Relaxed structures: Fm-3m Al(100) on Cmc21 Y3GaO6(110)

10 cells of Al(100) on 2 of Y3GaO6(110), with [011] along [001]; the film is strained by +0.6% and −4.1% in the plane and +2.1% along its normal. The learned potential PET-MAD placed the film on the substrate, for up to three pairs of terminations. DFT then relaxed up to 6 Å on each side of the interface, with the rest of the substrate held and the rest of the film rigid, and the same atoms of each slab alone.

The interface (Al60Ga12O72Y36), relaxed in r2SCAN+rVV10:
180
Lattice="5.3959 0 0 0 14.1467 0 0 0 46.08" pbc="T T F"
O 1.513 6.769 6.865
O 1.513 13.842 6.865
O 1.373 2.819 7.108
Y 2.256 4.748 7.146
O 1.373 9.892 7.108
Y 2.256 11.822 7.146
Ga 2.205 1.254 7.597
Ga 2.205 8.328 7.597
O 3.992 1.378 7.927
O 3.992 8.451 7.927
O 3.93 4.736 8.41
O 3.93 11.809 8.41
Y 5.176 6.663 8.522
Y 5.176 13.736 8.522
O 1.176 4.93 8.969
O 1.176 12.003 8.969
Y 5.353 3.001 9.055
Y 5.353 10.075 9.055
O 1.268 1.089 9.286
O 1.268 8.162 9.286
O 3.994 6.801 10.419
O 3.994 13.874 10.419
Y 2.69 4.803 10.583
Y 2.69 11.876 10.583
O 3.917 2.923 10.792
O 3.917 9.997 10.792
O 1.214 3.186 11.091
O 1.214 10.259 11.091
Y 2.436 1.34 11.193
Y 2.436 8.413 11.193
O 1.395 6.394 11.808
O 1.395 13.467 11.808
Ga 4.977 6.576 11.969
Ga 4.977 13.649 11.969
O 4.008 5.096 12.573
O 4.008 12.169 12.573
Y 5.145 3.146 12.697
Y 5.145 10.22 12.697
O 4.201 0.837 13.033
O 4.201 7.91 13.033
O 1.503 1.512 13.572
O 1.503 8.586 13.572
Y 2.447 6.276 13.908
Y 2.447 13.35 13.908
O 1.31 4.327 14.032
O 1.31 11.4 14.032
Ga 2.279 2.847 14.636
Ga 2.279 9.92 14.636
O 4.099 3.04 14.79
O 4.099 10.113 14.79
Y 5.145 1.023 15.36
Y 5.145 8.097 15.36
O 3.918 6.235 15.528
O 3.918 13.308 15.528
O 1.22 6.527 15.76
O 1.22 13.6 15.76
Y 0 4.613 16.044
Y 0 11.686 16.044
O 1.31 2.587 16.213
O 1.31 9.661 16.213
O 4.008 1.337 17.287
O 4.008 8.41 17.287
Y 2.698 6.385 17.457
Y 2.698 13.458 17.457
O 3.918 4.471 17.741
O 3.918 11.544 17.741
O 1.22 4.762 17.973
O 1.22 11.836 17.973
Y 2.447 2.901 18.141
Y 2.447 9.974 18.141
O 1.402 0.884 18.711
O 1.402 7.958 18.711
Ga 4.977 1.077 18.865
Ga 4.977 8.151 18.865
O 4.008 6.67 19.469
O 4.008 13.744 19.469
Y 5.145 4.721 19.593
Y 5.145 11.794 19.593
O 4.201 2.412 19.929
O 4.201 9.485 19.929
O 1.503 3.087 20.467
O 1.503 10.16 20.467
Y 2.447 0.778 20.804
Y 2.447 7.851 20.804
O 1.31 5.902 20.927
O 1.31 12.975 20.927
Ga 2.282 4.424 21.511
Ga 2.281 11.503 21.512
O 4.098 4.597 21.705
O 4.096 11.69 21.698
Y 5.158 2.583 22.295
Y 5.15 9.675 22.272
O 3.915 0.743 22.43
O 3.914 7.831 22.416
O 1.21 8.085 22.648
O 1.228 0.997 22.696
Y 5.393 6.19 22.924
Y 5.386 13.261 22.964
O 1.334 4.176 23.087
O 1.323 11.271 23.086
O 4.005 9.969 24.202
O 4.039 2.825 24.258
Y 2.671 0.912 24.413
Y 2.655 7.992 24.354
O 3.905 6.094 24.583
O 3.91 13.177 24.659
O 1.228 6.292 24.908
Y 2.515 4.408 24.994
Y 2.487 11.477 25.003
O 1.219 13.356 24.979
O 1.344 9.57 25.447
O 1.417 2.507 25.483
Ga 5.06 2.654 25.831
Ga 4.992 9.749 25.794
Y 5.116 6.346 26.409
O 3.945 8.286 26.369
Y 5.146 13.327 26.507
O 4.166 1.191 26.591
O 4.364 4.206 26.631
O 4.261 11.237 26.685
Al 3.348 8.457 28.126
Al 3.988 1.354 28.469
Al 4.282 4 28.487
Al 4.29 10.972 28.557
Al 1.854 6.099 28.835
Al 1.613 3.289 28.939
Al 0.802 8.798 28.895
Al 1.553 11.79 28.888
Al 1.427 0.486 28.955
Al 4.534 6.444 29.335
Al 0.142 1.937 30.931
Al 2.906 10.375 30.885
Al 0.164 13.227 30.915
Al 2.929 13.247 30.873
Al 2.884 1.927 31.004
Al 0.293 4.723 31.009
Al 2.98 4.755 30.987
Al 2.915 7.638 31.041
Al 0.193 10.423 31.012
Al 0.278 7.644 31.251
Al 1.557 0.506 32.974
Al 4.264 0.51 32.985
Al 1.576 3.312 33.029
Al 4.278 3.344 33.013
Al 4.239 11.84 32.967
Al 1.561 11.875 32.972
Al 1.595 6.152 33.063
Al 4.276 6.16 33.058
Al 4.267 9.03 33.064
Al 1.597 9.083 33.075
Al 0.226 1.938 35.074
Al 2.924 1.938 35.074
Al 0.226 4.767 35.074
Al 2.924 4.767 35.074
Al 0.226 7.597 35.074
Al 2.924 7.597 35.074
Al 0.226 10.426 35.074
Al 2.924 10.426 35.074
Al 0.226 13.255 35.074
Al 2.924 13.255 35.074
Al 1.572 0.524 37.119
Al 4.27 0.524 37.119
Al 1.572 3.354 37.119
Al 4.27 3.354 37.119
Al 1.572 6.183 37.119
Al 4.27 6.183 37.119
Al 1.572 9.012 37.119
Al 4.27 9.012 37.119
Al 1.572 11.842 37.119
Al 4.27 11.842 37.119
Al 0.223 1.936 39.175
Al 2.921 1.936 39.175
Al 0.223 4.766 39.175
Al 2.921 4.766 39.175
Al 0.223 7.595 39.175
Al 2.921 7.595 39.175
Al 0.223 10.424 39.175
Al 2.921 10.424 39.175
Al 0.223 13.254 39.175
Al 2.921 13.254 39.175

The strained slab of Fm-3m Al(100) alone (Al60), relaxed in r2SCAN+rVV10:
60
Lattice="5.3959 0 0 0 14.1467 0 0 0 24" pbc="T T F"
Al 1.6 0.53 6.923
Al 4.298 0.53 6.923
Al 1.6 3.359 6.923
Al 4.298 3.359 6.923
Al 1.6 6.188 6.923
Al 4.298 6.188 6.923
Al 1.6 9.018 6.923
Al 4.298 9.018 6.923
Al 1.6 11.847 6.923
Al 4.298 11.847 6.923
Al 0.251 1.944 8.948
Al 2.949 1.944 8.948
Al 0.251 4.774 8.948
Al 2.949 4.774 8.948
Al 0.251 7.603 8.948
Al 2.949 7.603 8.948
Al 0.251 10.432 8.948
Al 2.949 10.432 8.948
Al 0.251 13.262 8.948
Al 2.949 13.262 8.948
Al 1.601 0.53 10.968
Al 4.298 0.53 10.968
Al 1.601 3.359 10.968
Al 4.298 3.359 10.968
Al 1.601 6.188 10.968
Al 4.298 6.188 10.968
Al 1.601 9.018 10.968
Al 4.298 9.018 10.968
Al 1.601 11.847 10.968
Al 4.298 11.847 10.968
Al 0.252 1.944 13.02
Al 2.95 1.944 13.02
Al 0.252 4.773 13.02
Al 2.95 4.773 13.02
Al 0.252 7.603 13.02
Al 2.95 7.603 13.02
Al 0.252 10.432 13.02
Al 2.95 10.432 13.02
Al 0.252 13.261 13.02
Al 2.95 13.261 13.02
Al 1.598 0.53 15.065
Al 4.296 0.53 15.065
Al 1.598 3.36 15.065
Al 4.296 3.36 15.065
Al 1.598 6.189 15.065
Al 4.296 6.189 15.065
Al 1.598 9.018 15.065
Al 4.296 9.018 15.065
Al 1.598 11.848 15.065
Al 4.296 11.848 15.065
Al 0.25 1.942 17.12
Al 2.948 1.942 17.12
Al 0.25 4.772 17.12
Al 2.948 4.772 17.12
Al 0.25 7.601 17.12
Al 2.948 7.601 17.12
Al 0.25 10.43 17.12
Al 2.948 10.43 17.12
Al 0.25 13.26 17.12
Al 2.948 13.26 17.12
